Relaxed structures from a DFT study of interstitial H in amorphous InGaZnO4

They can include metastable forms and reference structures, such as a clean host or a free molecule. Learned potentials proposed many of the starting structures, and made any amorphous part.

A periodic cell (Ga24HIn24O96Zn24, charge +1), relaxed in r2SCAN:
169
Lattice="12.9318 0 0 0 12.9318 0 0 0 12.9318" pbc="T T T"
In 7.838 3.567 0.04
O 10.519 7.861 0.034
O 11.142 1.643 0.066
O 4.61 8.67 0.105
Zn 2.721 9.046 0.188
In 6.378 7.205 0.323
O 7.958 1.423 0.419
Zn 11.095 6.088 0.367
O 0.117 6.288 0.428
O 1.571 11.978 0.514
O 2.679 1.573 0.637
Ga 3.265 5.54 0.7
O 7.779 5.608 0.65
Ga 1.46 2.951 0.842
O 5.229 1.251 0.869
Ga 0.197 10.851 1.038
O 1.092 9.192 1.061
In 5.561 10.239 1.112
O 4.921 5.923 1.302
H 5.852 1.742 1.447
In 11.044 3.275 1.469
Ga 8.652 11.544 1.567
Ga 0.556 7.553 1.674
O 2.33 4.283 1.772
Zn 10.408 8.617 1.782
Zn 2.609 12.8 1.837
O 0.05 2.613 1.942
O 8.942 3.358 1.929
O 6.774 8.687 1.886
O 6.812 11.83 1.902
O 10.827 5.328 2.195
O 4.052 11.262 2.342
O 2.019 6.671 2.401
O 9.504 10.17 2.432
In 8.722 5.46 2.493
O 9.633 12.844 2.457
In 8.452 1.514 2.749
O 12.565 11.042 2.771
O 12.167 8.093 2.854
Zn 5.395 5.396 3.007
O 9.356 7.426 3.111
In 5.301 12.9 3.092
O 6.431 1.734 3.158
Ga 1.501 4.943 3.303
O 3.174 0.704 3.416
Zn 10.855 11.658 3.475
In 7.964 8.954 3.556
Ga 12.92 2.311 3.793
O 11.119 2.707 3.784
O 7.138 5.004 3.795
O 2.339 9.044 3.809
Zn 0.344 9.604 3.841
Zn 3.281 2.552 3.948
Ga 2.915 7.346 3.889
In 11.146 6.527 3.955
Ga 3.603 10.397 3.956
O 4.596 3.884 4.092
O 4.679 6.902 4.127
O 1.518 3.268 4.178
O 12.844 5.349 4.234
O 5.215 9.682 4.422
O 0.263 0.702 4.601
In 6.459 3.119 4.78
O 2.357 5.804 4.847
O 8.524 2.223 4.937
O 9.494 5.147 4.942
Ga 1.98 0.213 5.068
Ga 10.037 3.315 5.11
O 8.201 10.262 5.095
O 2.581 11.424 5.061
O 5.434 12.453 5.093
O 7.206 7.566 5.263
Ga 5.393 8.152 5.446
O 10.695 11.958 5.36
Zn 4.276 5.365 5.519
Ga 7.662 5.755 5.549
O 0.224 9.523 5.74
Zn 6.486 10.962 5.683
O 3.076 1.517 5.857
Ga 0.794 5.345 5.888
O 11.43 6.98 5.986
O 6.169 4.824 6.25
Zn 12.111 12.877 6.241
Ga 9.439 11.063 6.418
Zn 8.096 1.199 6.61
Zn 1.551 10.67 6.57
In 4.812 0.612 6.707
O 6.297 2.127 6.663
O 4.188 7.443 6.685
Ga 12.696 8.097 6.726
O 0.558 3.757 6.758
O 7.836 12.182 6.819
O 10.51 3.47 6.861
O 1.053 12.598 6.906
O 6.037 9.435 6.962
O 3.457 4.567 7.117
In 10.37 5.586 7.134
O 9.72 9.313 7.145
O 0.983 6.652 7.183
In 7.923 8.399 7.206
In 2.332 2.799 7.31
O 8.415 6.187 7.284
Zn 2.903 6.309 7.892
In 5.31 3.787 7.969
O 11.811 0.986 8.067
In 4.27 9.05 8.094
O 2.509 10.101 8.082
O 10.256 11.596 8.116
O 4.138 1.97 8.325
In 12.133 3.159 8.277
O 5.155 12.399 8.411
O 12.44 8.529 8.476
O 8.588 1.163 8.617
Zn 10.84 9.774 8.733
O 11.545 5.223 8.76
In 7.2 12.335 8.842
In 0.794 0.075 8.948
Ga 10.274 0.306 8.91
O 1.264 2.325 9.049
O 7.342 7.809 9.112
Zn 12.841 6.579 9.163
O 2.97 7.633 9.248
Zn 7.8 5.923 9.27
O 6.739 4.219 9.475
In 1.266 9.374 9.634
O 0.068 11.14 9.646
Ga 4.448 0.734 9.737
O 4.047 4.472 9.681
Zn 7.582 2.378 9.919
O 5.108 9.399 10.034
O 7.686 10.761 10.01
O 11.302 2.915 10.186
O 2.983 12.444 10.162
O 1.091 5.391 10.3
Ga 6.921 9.115 10.332
O 6.338 0.811 10.436
In 2.276 3.654 10.537
O 9.318 5.902 10.49
O 10.22 9.318 10.554
O 10.26 12.744 10.716
Ga 10.175 4.296 10.842
Ga 5.379 4.663 10.917
O 0.185 7.931 10.915
Zn 4.044 10.893 10.907
O 0.192 0.585 11.028
In 4.016 7.769 11.033
O 3.621 1.809 11.105
Zn 9.286 10.901 11.126
O 8.791 3.069 11.206
Zn 12.014 11.857 11.171
O 2.637 9.589 11.252
O 5.577 6.414 11.371
Zn 9.244 7.654 11.385
Ga 12.202 2.157 11.597
Ga 0.977 6.489 11.745
Zn 11.717 8.944 11.79
In 2.1 0.371 11.877
O 7.545 8.471 11.932
O 0.821 3.059 12.061
O 5.907 3.389 12.155
Zn 9.57 0.792 12.35
O 3.398 4.142 12.378
O 5.186 11.515 12.358
In 6.632 0.03 12.493
O 10.881 4.389 12.54
O 2.639 6.878 12.481
Ga 4.293 2.509 12.704
O 11.866 10.691 12.671
O 8.569 11.827 12.678

A periodic cell (Ga24HIn24O96Zn24, charge +1), relaxed in HSE06:
169
Lattice="12.9318 0 0 0 12.9318 0 0 0 12.9318" pbc="T T T"
O 11.138 1.657 0.05
O 10.525 7.853 0.03
In 7.811 3.555 0.057
O 4.627 8.669 0.113
Zn 2.731 9.032 0.181
In 6.372 7.2 0.326
O 7.945 1.418 0.428
Zn 11.121 6.085 0.39
O 0.125 6.332 0.411
O 1.583 11.996 0.51
O 2.665 1.585 0.617
Ga 3.272 5.538 0.689
O 7.754 5.588 0.673
O 5.212 1.25 0.843
Ga 1.45 2.961 0.832
Ga 0.221 10.861 1.038
O 1.117 9.207 1.082
In 5.569 10.223 1.145
O 4.913 5.928 1.31
H 5.809 1.721 1.458
In 11.032 3.267 1.472
Ga 8.637 11.545 1.58
Ga 0.567 7.571 1.677
O 2.299 4.308 1.752
Zn 10.405 8.613 1.778
Zn 2.646 12.821 1.819
O 0.038 2.616 1.927
O 8.937 3.348 1.929
O 6.778 8.676 1.901
O 6.811 11.816 1.94
O 10.817 5.32 2.209
O 2.005 6.68 2.421
O 9.496 10.167 2.421
O 4.064 11.256 2.365
In 8.722 5.453 2.493
O 9.613 12.854 2.454
In 8.429 1.513 2.739
O 12.164 8.09 2.844
O 12.562 11.043 2.76
Zn 5.396 5.401 3.012
O 9.355 7.417 3.109
In 5.311 12.872 3.133
O 6.417 1.715 3.158
Ga 1.494 4.952 3.298
O 3.195 0.703 3.422
Zn 10.848 11.662 3.458
In 7.979 8.945 3.556
Ga 12.916 2.309 3.774
O 11.121 2.71 3.78
O 7.143 4.997 3.793
O 2.339 9.037 3.828
Zn 0.339 9.609 3.843
In 11.151 6.532 3.946
Ga 2.911 7.34 3.903
Zn 3.273 2.553 3.96
Ga 3.589 10.394 3.972
O 4.606 3.874 4.09
O 4.673 6.898 4.136
O 1.508 3.271 4.15
O 12.847 5.362 4.241
O 5.192 9.679 4.449
O 0.268 0.709 4.59
In 6.46 3.117 4.771
O 2.361 5.79 4.844
O 8.517 2.222 4.927
O 9.49 5.145 4.935
Ga 1.976 0.218 5.064
Ga 10.028 3.314 5.096
O 8.192 10.263 5.074
O 2.571 11.433 5.065
O 5.436 12.449 5.123
O 7.203 7.559 5.27
O 10.678 11.951 5.345
Zn 4.281 5.349 5.515
Ga 7.66 5.749 5.546
Ga 5.392 8.146 5.45
O 0.224 9.53 5.74
Zn 6.481 10.942 5.697
O 3.061 1.511 5.874
Ga 0.804 5.334 5.886
O 11.412 7.013 5.963
O 6.177 4.81 6.248
Zn 12.097 12.869 6.215
Ga 9.431 11.056 6.409
Zn 8.072 1.183 6.602
O 6.287 2.126 6.641
Zn 1.547 10.682 6.582
In 4.805 0.624 6.711
O 4.19 7.443 6.685
Ga 12.696 8.102 6.715
O 10.516 3.484 6.837
O 0.576 3.753 6.76
O 7.844 12.166 6.832
O 1.021 12.604 6.912
O 6.037 9.411 6.977
O 3.464 4.559 7.119
In 10.377 5.596 7.091
O 9.678 9.316 7.148
O 0.984 6.661 7.154
In 7.909 8.376 7.211
In 2.339 2.801 7.325
O 8.426 6.178 7.274
Zn 2.902 6.322 7.869
In 5.306 3.787 7.966
O 11.772 1.016 8.072
In 4.271 9.033 8.103
O 2.515 10.073 8.073
O 10.29 11.591 8.093
O 4.146 1.972 8.326
In 12.118 3.191 8.263
O 5.17 12.426 8.4
O 12.454 8.551 8.462
O 8.567 1.138 8.627
O 11.582 5.254 8.678
Zn 10.816 9.748 8.722
In 7.188 12.322 8.844
In 0.699 0.131 8.923
Ga 10.253 0.286 8.904
O 1.255 2.329 9.04
Zn 12.859 6.596 9.149
O 7.368 7.797 9.118
O 3.001 7.62 9.25
Zn 7.825 5.906 9.26
O 6.73 4.211 9.464
In 1.28 9.407 9.638
Ga 4.457 0.738 9.749
O 4.045 4.458 9.681
O 0.123 11.184 9.662
Zn 7.572 2.367 9.933
O 5.124 9.375 10.03
O 7.681 10.754 10.003
O 11.31 2.968 10.187
O 3.083 12.421 10.245
O 1.101 5.407 10.303
Ga 6.932 9.099 10.332
O 6.33 0.799 10.457
In 2.271 3.668 10.542
O 9.339 5.887 10.483
O 10.219 9.322 10.555
O 10.265 12.732 10.711
Ga 10.15 4.283 10.887
Ga 5.377 4.662 10.906
O 0.203 7.958 10.898
O 0.2 0.616 11.025
In 4.025 7.764 11.033
Zn 4.093 10.865 10.951
O 3.595 1.837 11.087
Zn 9.275 10.906 11.125
O 8.767 3.072 11.228
O 2.66 9.568 11.247
Zn 12.031 11.873 11.175
O 5.563 6.404 11.382
Zn 9.252 7.646 11.385
Ga 12.201 2.185 11.591
Ga 0.989 6.519 11.732
Zn 11.716 8.947 11.788
In 2.102 0.372 11.861
O 7.544 8.442 11.928
O 0.811 3.089 12.056
O 5.9 3.395 12.149
Zn 9.577 0.766 12.377
O 3.395 4.144 12.378
O 5.253 11.473 12.395
In 6.628 0.03 12.507
O 2.647 6.882 12.482
O 10.872 4.388 12.567
Ga 4.284 2.511 12.683
O 11.903 10.693 12.662
O 8.57 11.835 12.692

A periodic cell (Ga24HIn24O96Zn24, net moment 1 μB), relaxed in r2SCAN:
169
Lattice="12.9318 0 0 0 12.9318 0 0 0 12.9318" pbc="T T T"
O 10.531 7.864 0.03
O 11.137 1.658 0.077
O 4.628 8.642 0.132
In 7.744 3.504 0.167
Zn 2.755 9.041 0.213
In 6.396 7.2 0.341
Zn 11.1 6.093 0.396
O 0.118 6.305 0.425
O 7.96 1.393 0.513
O 1.624 11.941 0.474
O 2.569 1.6 0.618
Ga 3.282 5.516 0.679
O 7.749 5.577 0.703
O 5.042 0.959 0.835
Ga 1.398 2.982 0.858
Ga 0.236 10.859 1.038
O 1.113 9.192 1.06
In 5.61 10.214 1.147
O 4.87 6.031 1.366
In 11.01 3.274 1.507
Ga 8.692 11.572 1.567
Ga 0.564 7.562 1.677
Zn 2.713 12.819 1.746
O 2.31 4.308 1.756
Zn 10.429 8.629 1.779
H 5.714 3.874 1.857
O 6.819 8.663 1.902
O 6.863 11.806 1.934
O 0.015 2.652 1.978
O 8.938 3.361 2.005
O 10.827 5.344 2.223
O 4.08 11.28 2.317
O 2.016 6.693 2.422
O 9.547 10.189 2.429
In 8.723 5.471 2.539
O 9.668 12.868 2.479
In 8.433 1.5 2.802
O 12.61 11.06 2.771
In 5.31 0.115 2.916
O 12.181 8.115 2.855
Zn 5.398 5.299 2.99
O 9.375 7.447 3.119
O 6.466 1.786 3.279
Ga 1.517 4.981 3.313
O 3.115 0.745 3.381
Zn 10.884 11.656 3.473
In 7.998 8.981 3.568
Ga 12.921 2.358 3.83
O 11.127 2.748 3.843
O 2.412 9.075 3.799
Zn 0.42 9.626 3.832
O 7.148 5.038 3.857
Ga 2.971 7.368 3.872
Zn 3.295 2.57 3.966
In 11.162 6.557 3.973
Ga 3.658 10.468 3.955
O 4.727 6.882 4.118
O 1.531 3.305 4.18
O 4.591 3.902 4.188
O 12.862 5.385 4.26
O 5.247 9.683 4.402
O 0.261 0.735 4.614
In 6.481 3.148 4.855
O 2.384 5.839 4.854
Ga 1.998 0.241 4.977
O 8.55 2.249 5.018
O 9.512 5.188 4.974
O 2.569 11.447 5.049
O 5.372 12.466 4.974
O 8.207 10.33 5.066
Ga 10.044 3.353 5.164
O 7.238 7.599 5.293
Ga 5.419 8.162 5.434
O 10.702 11.962 5.356
Zn 4.301 5.417 5.571
Ga 7.671 5.785 5.594
Zn 6.477 11.017 5.614
O 0.266 9.546 5.728
O 3.069 1.518 5.849
Ga 0.834 5.367 5.904
O 11.433 7.05 5.995
Zn 12.112 12.885 6.231
O 6.191 4.838 6.314
Ga 9.425 11.093 6.416
Zn 1.564 10.718 6.582
In 4.817 0.592 6.656
Zn 8.101 1.228 6.665
O 6.286 2.123 6.712
O 4.237 7.422 6.686
Ga 12.733 8.132 6.726
O 0.569 3.775 6.762
O 7.824 12.207 6.826
O 10.504 3.531 6.913
O 1.024 12.611 6.931
O 6.036 9.472 6.95
O 3.454 4.563 7.136
In 10.384 5.654 7.154
O 1.011 6.685 7.19
O 9.684 9.345 7.158
In 2.328 2.787 7.316
O 8.419 6.211 7.325
In 7.896 8.421 7.26
Zn 2.923 6.279 7.943
In 5.303 3.768 8.011
O 11.775 1.044 8.075
In 4.285 9.041 8.092
O 2.519 10.086 8.072
O 10.291 11.627 8.099
O 4.112 1.952 8.325
In 12.129 3.226 8.303
O 5.148 12.403 8.374
O 12.465 8.596 8.47
O 8.564 1.167 8.666
O 11.607 5.297 8.732
Zn 10.829 9.794 8.728
In 0.695 0.137 8.939
Ga 10.254 0.327 8.92
In 7.173 12.332 8.858
O 1.238 2.344 9.057
O 7.319 7.79 9.149
Zn 12.893 6.631 9.161
Zn 7.753 5.896 9.303
O 3.002 7.629 9.254
O 6.718 4.19 9.528
Ga 4.441 0.722 9.74
O 4.033 4.475 9.695
In 1.288 9.421 9.652
O 0.102 11.189 9.703
O 7.746 10.716 9.931
Zn 7.526 2.365 10.011
O 5.121 9.367 10.031
O 11.264 2.967 10.206
O 3.07 12.39 10.228
O 1.133 5.403 10.29
Ga 6.927 9.123 10.36
O 6.31 0.774 10.456
O 9.299 5.877 10.503
In 2.285 3.638 10.569
O 10.231 9.325 10.555
O 10.267 12.76 10.721
Ga 10.092 4.268 10.933
O 0.202 7.941 10.905
O 0.178 0.645 11.045
Ga 5.294 4.593 11.017
In 4.038 7.746 11.046
Zn 4.098 10.858 10.961
O 3.582 1.82 11.105
Zn 9.283 10.913 11.133
Zn 12.009 11.9 11.21
O 8.751 3.02 11.322
O 2.665 9.563 11.269
O 5.567 6.353 11.428
Zn 9.261 7.649 11.374
Ga 12.183 2.22 11.617
Ga 0.981 6.489 11.741
Zn 11.73 8.956 11.787
In 2.095 0.358 11.852
O 7.563 8.45 11.942
O 0.778 3.171 12.076
O 5.911 3.242 12.138
O 5.418 11.311 12.287
Zn 9.548 0.817 12.364
O 3.518 4.118 12.385
O 2.645 6.855 12.479
In 6.574 0.049 12.593
O 10.879 4.391 12.584
O 11.89 10.695 12.681
O 8.607 11.85 12.681
Ga 4.306 2.367 12.79

A periodic cell (Ga24HIn24O96Zn24, net moment 1 μB), relaxed in HSE06:
169
Lattice="12.9318 0 0 0 12.9318 0 0 0 12.9318" pbc="T T T"
O 10.536 7.87 0.036
O 11.129 1.683 0.057
In 7.739 3.514 0.138
O 4.649 8.639 0.148
Zn 2.767 9.04 0.208
In 6.383 7.181 0.342
Zn 11.131 6.104 0.412
O 0.13 6.369 0.421
O 7.918 1.402 0.503
O 1.666 11.975 0.473
O 2.547 1.641 0.59
Ga 3.311 5.529 0.666
O 7.741 5.559 0.708
O 4.967 0.848 0.835
Ga 1.373 3.009 0.841
Ga 0.283 10.896 1.05
O 1.149 9.226 1.1
In 5.629 10.19 1.179
O 4.923 5.933 1.34
In 11 3.283 1.496
H 4.926 2.525 1.559
Ga 8.69 11.577 1.581
O 2.26 4.364 1.704
Ga 0.582 7.598 1.691
Zn 2.852 12.86 1.676
Zn 10.434 8.631 1.788
O 6.819 8.639 1.93
O 12.926 2.662 1.958
O 8.933 3.357 1.978
O 6.875 11.778 1.977
O 10.819 5.342 2.231
O 9.543 10.193 2.43
O 4.115 11.257 2.354
In 8.728 5.473 2.523
O 2.011 6.721 2.456
O 9.653 12.887 2.477
In 8.427 1.515 2.788
O 12.61 11.077 2.77
O 12.182 8.118 2.86
In 5.357 0.04 3.005
Zn 5.407 5.406 3.041
O 9.379 7.441 3.123
O 6.467 1.752 3.282
Ga 1.515 5 3.299
O 3.175 0.749 3.37
Zn 10.88 11.672 3.463
In 8.013 8.974 3.575
Ga 12.925 2.365 3.806
O 11.133 2.753 3.842
O 7.16 5.034 3.834
O 2.39 9.085 3.846
Zn 3.317 2.594 3.913
Ga 2.94 7.382 3.92
Zn 0.398 9.649 3.853
In 11.169 6.558 3.968
Ga 3.641 10.46 3.983
O 1.544 3.307 4.12
O 4.621 3.919 4.139
O 4.698 6.929 4.15
O 12.868 5.392 4.259
O 5.223 9.696 4.462
O 0.293 0.753 4.598
In 6.479 3.154 4.831
Ga 2.037 0.269 4.917
O 2.383 5.827 4.858
O 8.545 2.261 5.007
O 9.511 5.19 4.968
O 5.393 12.463 5.039
O 8.207 10.315 5.069
O 2.571 11.476 5.059
Ga 10.041 3.357 5.153
O 7.231 7.593 5.3
O 10.697 11.962 5.351
Ga 5.418 8.169 5.467
Zn 4.299 5.395 5.557
Ga 7.677 5.781 5.582
O 0.264 9.564 5.749
Zn 6.483 10.992 5.659
O 3.071 1.526 5.848
Ga 0.836 5.362 5.902
O 11.435 7.064 5.981
Zn 12.126 12.878 6.2
O 6.198 4.833 6.292
Ga 9.431 11.089 6.418
Zn 1.565 10.752 6.601
In 4.806 0.618 6.676
Zn 8.075 1.221 6.652
O 6.274 2.136 6.684
O 0.582 3.768 6.749
O 4.239 7.427 6.711
Ga 12.737 8.138 6.728
O 7.841 12.196 6.84
O 10.516 3.551 6.893
O 6.044 9.447 6.987
O 0.993 12.623 6.961
O 3.461 4.553 7.125
In 10.39 5.665 7.128
O 1.016 6.691 7.17
O 9.666 9.348 7.169
In 2.334 2.786 7.315
O 8.431 6.207 7.313
In 7.901 8.401 7.262
Zn 2.933 6.291 7.929
In 5.301 3.778 8
O 11.739 1.075 8.086
In 4.282 9.032 8.114
O 2.525 10.071 8.076
O 10.309 11.624 8.097
O 4.119 1.962 8.331
In 12.123 3.25 8.286
O 5.168 12.441 8.378
O 12.477 8.603 8.471
O 8.546 1.154 8.668
O 11.63 5.319 8.68
Zn 10.82 9.778 8.732
In 0.619 0.178 8.93
Ga 10.235 0.318 8.916
In 7.172 12.33 8.86
O 1.234 2.363 9.043
Zn 12.905 6.645 9.16
O 7.368 7.795 9.159
Zn 7.768 5.888 9.303
O 3.024 7.624 9.266
O 6.711 4.188 9.503
O 4.025 4.476 9.67
In 1.301 9.452 9.665
O 0.143 11.224 9.726
Ga 4.459 0.746 9.763
Zn 7.517 2.378 10.012
O 5.14 9.357 10.037
O 7.726 10.735 9.96
O 11.28 3.013 10.2
O 1.137 5.437 10.307
O 3.158 12.398 10.303
Ga 6.942 9.115 10.366
O 6.317 0.77 10.478
O 9.315 5.877 10.503
In 2.275 3.664 10.556
O 10.234 9.342 10.571
O 10.272 12.761 10.719
Ga 10.094 4.275 10.948
O 0.221 7.985 10.91
O 0.189 0.674 11.042
Ga 5.256 4.6 11.015
Zn 4.14 10.848 10.998
O 3.581 1.858 11.113
In 4.049 7.754 11.051
Zn 9.279 10.934 11.132
Zn 12.026 11.92 11.223
O 8.755 3.026 11.318
O 2.69 9.559 11.268
O 5.556 6.355 11.42
Zn 9.266 7.653 11.385
Ga 12.183 2.244 11.605
Ga 1.001 6.537 11.743
In 2.102 0.385 11.839
Zn 11.732 8.978 11.805
O 7.556 8.429 11.948
O 0.769 3.198 12.059
O 5.911 3.252 12.117
O 3.519 4.173 12.33
O 5.457 11.294 12.338
Zn 9.545 0.82 12.376
O 2.658 6.885 12.496
In 6.586 0.036 12.58
O 10.876 4.406 12.595
O 11.94 10.716 12.694
O 8.612 11.869 12.699
Ga 4.283 2.431 12.808

A periodic cell (Ga24HIn24O96Zn24, charge -1), relaxed in r2SCAN:
169
Lattice="12.9318 0 0 0 12.9318 0 0 0 12.9318" pbc="T T T"
O 10.544 7.846 0.004
O 11.087 1.649 0.066
Ga 4.261 2.407 0.139
In 7.708 3.484 0.196
O 4.615 8.617 0.171
Zn 2.76 9.121 0.202
O 0.12 6.328 0.324
Zn 11.111 6.073 0.395
In 6.383 7.145 0.37
O 1.708 11.869 0.439
O 7.875 1.37 0.552
O 2.426 1.615 0.588
Ga 3.268 5.527 0.678
O 7.761 5.547 0.723
O 4.859 0.672 0.79
Ga 1.284 3.008 0.825
Ga 0.269 10.87 1.03
O 1.119 9.191 1.054
In 5.657 10.169 1.15
O 4.901 5.895 1.341
In 10.969 3.248 1.526
Ga 0.575 7.545 1.619
Ga 8.714 11.588 1.559
Zn 2.962 12.794 1.572
H 4.339 3.042 1.714
O 2.124 4.405 1.669
Zn 10.454 8.622 1.752
O 6.837 8.613 1.924
O 12.882 2.613 1.974
O 8.918 3.344 2.03
O 6.894 11.762 1.958
O 10.843 5.327 2.23
O 4.124 11.218 2.312
O 9.58 10.193 2.397
O 1.993 6.717 2.458
O 9.665 12.886 2.489
In 8.728 5.464 2.566
O 12.607 11.068 2.75
O 12.198 8.091 2.816
In 8.413 1.495 2.856
In 5.367 0.063 2.95
Zn 5.347 5.41 3.08
O 9.405 7.446 3.095
O 6.431 1.813 3.244
Zn 3.434 2.769 3.239
O 3.232 0.808 3.255
Ga 1.502 5.005 3.352
Zn 10.881 11.646 3.456
In 8.043 8.984 3.565
Ga 0.028 2.393 3.838
O 2.389 9.115 3.824
Zn 0.41 9.632 3.81
O 11.149 2.744 3.896
O 7.125 5.039 3.853
Ga 2.938 7.41 3.901
O 1.653 3.264 4.047
In 11.186 6.552 3.969
Ga 3.658 10.475 3.961
O 4.703 7.007 4.053
O 4.537 4.003 4.226
O 12.864 5.359 4.337
O 5.265 9.74 4.424
O 0.347 0.761 4.596
Ga 2.14 0.354 4.746
In 6.379 3.163 4.846
O 2.374 5.883 4.888
O 8.52 2.264 5.019
O 9.498 5.189 4.958
O 8.231 10.384 5.015
O 2.574 11.526 4.995
O 5.419 12.482 4.997
Ga 10.028 3.355 5.18
O 7.276 7.607 5.268
O 10.708 11.972 5.337
Ga 5.46 8.187 5.391
Ga 7.647 5.776 5.594
Zn 6.492 11.008 5.637
Zn 4.231 5.507 5.711
O 0.259 9.589 5.704
O 3.078 1.43 5.899
Ga 0.877 5.409 5.985
O 11.345 7.142 5.974
Zn 12.18 12.826 6.156
O 6.166 4.838 6.332
Ga 9.422 11.109 6.403
Zn 1.598 10.77 6.546
O 4.367 7.364 6.627
In 4.797 0.571 6.684
Zn 8.06 1.239 6.66
O 6.254 2.124 6.704
O 0.559 3.762 6.729
Ga 12.692 8.187 6.705
O 7.83 12.213 6.828
O 10.469 3.569 6.93
O 6.058 9.474 6.971
O 0.944 12.552 7.022
In 10.371 5.693 7.138
O 3.371 4.546 7.221
O 0.905 6.737 7.234
O 9.639 9.37 7.164
In 2.304 2.724 7.262
O 8.391 6.2 7.331
In 7.878 8.398 7.289
In 5.289 3.748 8.018
O 2.529 9.995 8.007
O 11.729 1.098 8.093
In 4.27 8.886 8.06
O 10.291 11.648 8.09
In 12.109 3.256 8.293
O 4.104 1.964 8.378
O 12.426 8.694 8.445
O 5.159 12.419 8.405
Zn 2.827 5.839 8.622
O 8.53 1.174 8.666
O 11.595 5.331 8.726
Zn 10.786 9.82 8.729
Ga 10.226 0.349 8.908
In 7.173 12.318 8.862
In 0.592 0.162 8.957
O 1.219 2.341 9.044
Zn 12.835 6.71 9.108
O 7.357 7.775 9.197
Zn 7.691 5.862 9.336
O 3.057 7.572 9.295
O 6.682 4.15 9.552
In 1.296 9.46 9.622
O 4 4.482 9.712
Ga 4.454 0.75 9.791
O 0.124 11.211 9.79
O 7.767 10.702 9.926
Zn 7.491 2.363 10.017
O 5.132 9.341 9.992
O 1.289 5.411 10.149
O 11.227 2.997 10.2
O 3.131 12.381 10.258
Ga 6.927 9.127 10.384
O 6.317 0.759 10.485
O 9.254 5.85 10.522
In 2.276 3.506 10.6
O 10.225 9.321 10.564
O 10.253 12.778 10.713
O 0.213 7.909 10.827
Zn 4.15 10.848 10.924
Ga 10.034 4.247 10.96
O 0.163 0.676 11.075
In 4.076 7.779 11.093
Zn 9.289 10.92 11.139
O 3.598 1.825 11.193
Ga 5.164 4.556 11.151
O 2.681 9.574 11.245
Zn 11.98 11.926 11.253
O 8.728 2.956 11.36
O 5.565 6.322 11.44
Zn 9.238 7.638 11.38
Ga 12.128 2.232 11.613
Ga 1.038 6.472 11.654
In 2.1 0.333 11.839
Zn 11.748 8.938 11.76
O 0.679 3.267 12.048
O 7.541 8.43 11.969
O 5.858 3.206 12.231
O 5.547 11.173 12.227
Zn 9.474 0.86 12.339
O 3.482 4.179 12.326
O 2.641 6.881 12.478
In 6.53 0.012 12.582
O 10.82 4.37 12.609
O 11.909 10.672 12.685
O 8.619 11.868 12.676
